Relaxed surfaces of CrGd6O12 (R-3)

Miller indices refer to the conventional cell with roughly a = 9.8 Å, c = 9.4 Å. A slab's termination, or an adsorbate's site, needn't be the most stable one. Unless it was free, the lattice is the bulk crystal's, which may come from another functional.

A (0001) slab with H added as an adsorbate (3 Cr, 18 Gd, 1 H and 36 O atoms, net moment 1 μB), relaxed in r2SCAN with the first 19 atoms held:
58
Lattice="9.7862 0 0 4.8931 8.4751 0 0 0 23.6873" pbc="T T F"
O 8.105 0.406 6.307
O 5.213 7.058 6.575
O 9.077 7.514 6.605
O 0.961 1.038 6.742
O 8.553 4.078 6.762
O 11.672 5.343 6.783
Cr 9.442 0.03 7.216
Gd 7.535 6.064 7.174
Gd 11.157 7.383 7.301
Gd 10.58 3.486 7.36
Gd 7.223 2.505 7.647
Gd 3.968 5.095 7.618
Gd 3.333 0.858 7.717
O 2.973 3.067 7.893
O 6.082 4.452 7.866
O 5.637 0.959 8.031
O 13.414 7.36 8.417
O 9.103 1.379 8.527
O 7.025 7.694 8.661
O 10.397 3.805 9.52
O 8.54 5.699 9.516
O 10.835 6.903 9.621
O 4.113 4.829 9.827
O 3.605 1.281 9.95
O 6.941 2.647 9.873
Gd 5.706 0.75 10.303
Gd 6.319 4.755 10.284
Gd 2.605 3.286 10.367
Gd 9.019 2.206 10.714
Cr 9.735 5.733 10.723
Gd 13.136 6.778 10.728
Gd 7.159 8.202 10.873
O 5.601 6.683 11.185
O 7.672 0.389 11.27
O 1.292 1.693 11.376
O 11.442 5.351 11.542
O 9.049 4.463 11.665
O 9.196 7.058 11.68
O 6.437 4.322 12.467
O 5.157 1.052 12.682
O 3.455 3.202 12.732
O 13.396 6.938 13.087
O 6.855 8.19 13.226
O 8.979 1.815 13.296
Gd 5.733 6.191 13.435
Gd 7.327 0.36 13.461
Gd 1.445 1.888 13.578
Cr 4.711 2.449 13.728
Gd 8.234 3.906 13.859
Gd 11.999 5.33 13.862
Gd 8.889 7.721 14.086
O 10.475 3.854 14.35
O 6.235 2.533 14.485
O 10.989 7.201 14.464
O 7.739 5.924 14.578
O 3.646 1.523 14.735
O 4.327 4.59 14.769
H 4.636 4.454 15.67

A (0001) slab with H added as an adsorbate (3 Cr, 18 Gd, 1 H and 36 O atoms, net moment 1 μB), relaxed in r2SCAN with the first 19 atoms held:
58
Lattice="9.7862 0 0 4.8931 8.4751 0 0 0 23.6873" pbc="T T F"
O 8.105 0.406 6.307
O 5.213 7.058 6.575
O 9.077 7.514 6.605
O 0.961 1.038 6.742
O 8.553 4.078 6.762
O 11.672 5.343 6.783
Cr 9.442 0.03 7.216
Gd 7.535 6.064 7.174
Gd 11.157 7.383 7.301
Gd 10.58 3.486 7.36
Gd 7.223 2.505 7.647
Gd 3.968 5.095 7.618
Gd 3.333 0.858 7.717
O 2.973 3.067 7.893
O 6.082 4.452 7.866
O 5.637 0.959 8.031
O 13.414 7.36 8.417
O 9.103 1.379 8.527
O 7.025 7.694 8.661
O 10.359 3.831 9.514
O 8.482 5.747 9.626
O 10.834 6.925 9.602
O 4.112 4.822 9.827
O 6.93 2.635 9.868
O 3.63 1.292 9.966
Gd 5.719 0.752 10.332
Gd 2.563 3.291 10.33
Gd 6.31 4.73 10.286
Gd 13.203 6.812 10.715
Gd 8.99 2.26 10.757
Cr 9.751 5.859 10.75
Gd 7.173 8.184 10.84
O 5.618 6.643 11.221
O 7.671 0.358 11.329
O 1.267 1.638 11.283
O 11.544 5.436 11.507
O 9.295 7.264 11.669
O 9.241 4.649 11.779
O 6.687 4.32 12.464
O 3.154 3.199 12.681
O 5.383 1.463 12.868
O 8.999 1.952 13.064
O 6.886 8.177 13.192
O 13.522 6.872 13.302
Gd 5.862 6.138 13.442
Gd 1.384 1.858 13.519
Gd 7.475 0.371 13.572
Cr 4.457 2.654 13.724
Gd 11.916 5.335 13.728
Gd 8.319 3.871 14.079
Gd 8.88 7.803 14.132
O 10.957 7.218 14.308
O 10.531 3.813 14.459
O 4.805 4.052 14.545
O 7.828 5.99 14.637
O 3.531 1.597 14.738
O 7.323 2.085 15.201
H 6.696 2.171 15.921

A (0001) slab with H added as an adsorbate (3 Cr, 18 Gd, 1 H and 36 O atoms, net moment 1 μB), relaxed in r2SCAN with the first 19 atoms held:
58
Lattice="9.7862 0 0 4.8931 8.4751 0 0 0 23.6873" pbc="T T F"
O 8.105 0.406 6.307
O 5.213 7.058 6.575
O 9.077 7.514 6.605
O 0.961 1.038 6.742
O 8.553 4.078 6.762
O 11.672 5.343 6.783
Cr 9.442 0.03 7.216
Gd 7.535 6.064 7.174
Gd 11.157 7.383 7.301
Gd 10.58 3.486 7.36
Gd 7.223 2.505 7.647
Gd 3.968 5.095 7.618
Gd 3.333 0.858 7.717
O 2.973 3.067 7.893
O 6.082 4.452 7.866
O 5.637 0.959 8.031
O 13.414 7.36 8.417
O 9.103 1.379 8.527
O 7.025 7.694 8.661
O 8.498 5.64 9.413
O 10.404 3.909 9.534
O 10.854 6.919 9.604
O 4.128 4.816 9.84
O 3.586 1.274 9.929
O 6.922 2.634 9.89
Gd 6.346 4.722 10.343
Gd 5.671 0.711 10.36
Gd 2.629 3.266 10.376
Cr 9.75 5.598 10.538
Gd 9.001 2.181 10.694
Gd 13.09 6.751 10.701
Gd 7.167 8.167 10.821
O 5.574 6.692 11.228
O 7.694 0.359 11.285
O 1.278 1.67 11.362
O 8.886 4.354 11.631
O 11.437 5.287 11.554
O 9.103 7.045 11.617
O 6.266 4.363 12.569
O 5.219 1.056 12.681
O 3.405 3.09 12.694
O 13.375 6.899 13.156
O 8.962 1.816 13.289
O 6.829 8.198 13.334
Gd 5.655 6.27 13.428
Gd 7.306 0.371 13.459
Gd 1.407 1.888 13.542
Gd 8.231 3.865 13.699
Gd 9.017 7.873 13.733
Gd 11.917 5.298 13.776
Cr 4.623 2.783 13.986
O 10.422 3.838 14.375
O 10.939 7.161 14.434
O 6.233 2.504 14.468
O 4.336 4.301 14.66
O 3.697 1.694 14.831
O 7.749 5.916 14.774
H 7.934 5.898 15.718

A (0001) slab with H added as an adsorbate (3 Cr, 18 Gd, 1 H and 36 O atoms, net moment 1 μB), relaxed in r2SCAN with the first 19 atoms held:
58
Lattice="9.7862 0 0 4.8931 8.4751 0 0 0 23.6873" pbc="T T F"
O 8.105 0.406 6.307
O 5.213 7.058 6.575
O 9.077 7.514 6.605
O 0.961 1.038 6.742
O 8.553 4.078 6.762
O 11.672 5.343 6.783
Cr 9.442 0.03 7.216
Gd 7.535 6.064 7.174
Gd 11.157 7.383 7.301
Gd 10.58 3.486 7.36
Gd 7.223 2.505 7.647
Gd 3.968 5.095 7.618
Gd 3.333 0.858 7.717
O 2.973 3.067 7.893
O 6.082 4.452 7.866
O 5.637 0.959 8.031
O 13.414 7.36 8.417
O 9.103 1.379 8.527
O 7.025 7.694 8.661
O 8.462 5.638 9.534
O 10.391 3.918 9.551
O 10.863 6.926 9.586
O 4.105 4.82 9.828
O 3.602 1.275 9.935
O 6.938 2.626 9.873
Gd 5.674 0.705 10.338
Gd 6.289 4.701 10.291
Gd 2.612 3.26 10.421
Cr 9.778 5.63 10.584
Gd 9.003 2.226 10.73
Gd 13.148 6.798 10.682
Gd 7.216 8.134 10.825
O 5.612 6.651 11.225
O 7.665 0.38 11.335
O 1.24 1.59 11.308
O 11.549 5.347 11.521
O 9.227 7.129 11.631
O 9.118 4.392 11.788
O 6.355 4.263 12.494
O 5.152 1.303 12.705
O 3.168 3.082 12.718
O 13.447 6.908 13.196
O 9.008 1.831 13.34
O 6.867 8.195 13.27
Gd 5.757 6.194 13.425
Gd 7.335 0.361 13.497
Gd 1.455 1.796 13.502
Gd 12.085 5.252 13.658
Gd 8.128 3.883 13.758
Gd 8.967 7.631 13.876
Cr 4.711 2.574 13.963
O 11.017 7.114 14.371
O 4.422 4.189 14.478
O 7.806 5.898 14.512
O 6.298 2.416 14.59
O 10.536 3.804 14.748
O 3.73 1.593 14.861
H 10.481 3.992 15.689

A (0001) slab (3 Cr, 18 Gd and 36 O atoms), relaxed in r2SCAN with the first 19 atoms held:
57
Lattice="9.7862 0 0 4.8931 8.4751 0 0 0 23.6873" pbc="T T F"
O 8.105 0.406 6.307
O 5.213 7.058 6.575
O 9.077 7.514 6.605
O 0.961 1.038 6.742
O 8.553 4.078 6.762
O 11.672 5.343 6.783
Cr 9.442 0.03 7.216
Gd 7.535 6.064 7.174
Gd 11.157 7.383 7.301
Gd 10.58 3.486 7.36
Gd 7.223 2.505 7.647
Gd 3.968 5.095 7.618
Gd 3.333 0.858 7.717
O 2.973 3.067 7.893
O 6.082 4.452 7.866
O 5.637 0.959 8.031
O 13.414 7.36 8.417
O 9.103 1.379 8.527
O 7.025 7.694 8.661
O 10.385 3.845 9.526
O 8.504 5.7 9.562
O 10.834 6.878 9.614
O 4.115 4.831 9.828
O 3.602 1.28 9.931
O 6.926 2.648 9.873
Gd 5.687 0.774 10.34
Gd 6.307 4.75 10.272
Gd 2.602 3.28 10.392
Gd 8.999 2.244 10.727
Cr 9.757 5.774 10.702
Gd 13.18 6.798 10.725
Gd 7.18 8.197 10.85
O 5.621 6.674 11.207
O 7.666 0.382 11.277
O 1.244 1.638 11.302
O 11.535 5.375 11.532
O 9.18 4.543 11.727
O 9.26 7.147 11.659
O 6.61 4.37 12.453
O 5.173 1.255 12.706
O 3.289 3.053 12.686
O 8.984 1.873 13.212
O 13.48 6.943 13.169
O 6.912 8.214 13.228
Gd 5.811 6.196 13.424
Gd 7.341 0.387 13.458
Gd 1.443 1.888 13.513
Gd 12.053 5.266 13.748
Cr 4.703 2.595 13.942
Gd 8.304 3.924 13.917
Gd 8.946 7.745 14.052
O 10.529 3.837 14.4
O 4.475 4.224 14.44
O 11.011 7.174 14.357
O 6.31 2.455 14.533
O 7.817 5.974 14.584
O 3.737 1.626 14.885
